Relaxed crystal structures

HfVP (P-62m), relaxed in r2SCAN:
{"group": "P-62m", "cell": {"a": 6.706, "c": 3.484}, "sites": [["Hf", "3g", 0.5944, 0, 0.5], ["V", "3f", 0.2491, 0, 0], ["P", "2c", "1/3", "2/3", 0], ["P", "1b", 0, 0, 0.5]]}

KPdP (P21/c), relaxed in r2SCAN:
{"group": "P2_1/c", "cell": {"a": 6.709, "b": 6.427, "c": 7.562, "beta": 116.34}, "sites": [["K", "4e", 0.1633, 0.1303, 0.3611], ["Pd", "4e", 0.4278, 0.6172, 0.3304], ["P", "4e", 0.3122, 0.649, 0.5753]]}

KPdP (P213), relaxed in r2SCAN:
{"group": "P2_13", "cell": {"a": 6.493}, "sites": [["K", "4a", 0.1262, 0.1262, 0.1262], ["Pd", "4a", 0.3975, 0.3975, 0.3975], ["P", "4a", 0.8452, 0.8452, 0.8452]]}

HfNbP (Pnma), relaxed in r2SCAN:
{"group": "Pnma", "cell": {"a": 6.861, "b": 3.528, "c": 8.296}, "sites": [["Hf", "4c", 0.0332, 0.25, 0.1674], ["Nb", "4c", 0.1409, 0.25, 0.5599], ["P", "4c", 0.2624, 0.25, 0.8559]]}

HfNbP (P-62m), relaxed in r2SCAN:
{"group": "P-62m", "cell": {"a": 7.029, "c": 3.512}, "sites": [["Hf", "3g", 0.5936, 0, 0.5], ["Nb", "3f", 0.2541, 0, 0], ["P", "2c", "1/3", "2/3", 0], ["P", "1b", 0, 0, 0.5]]}
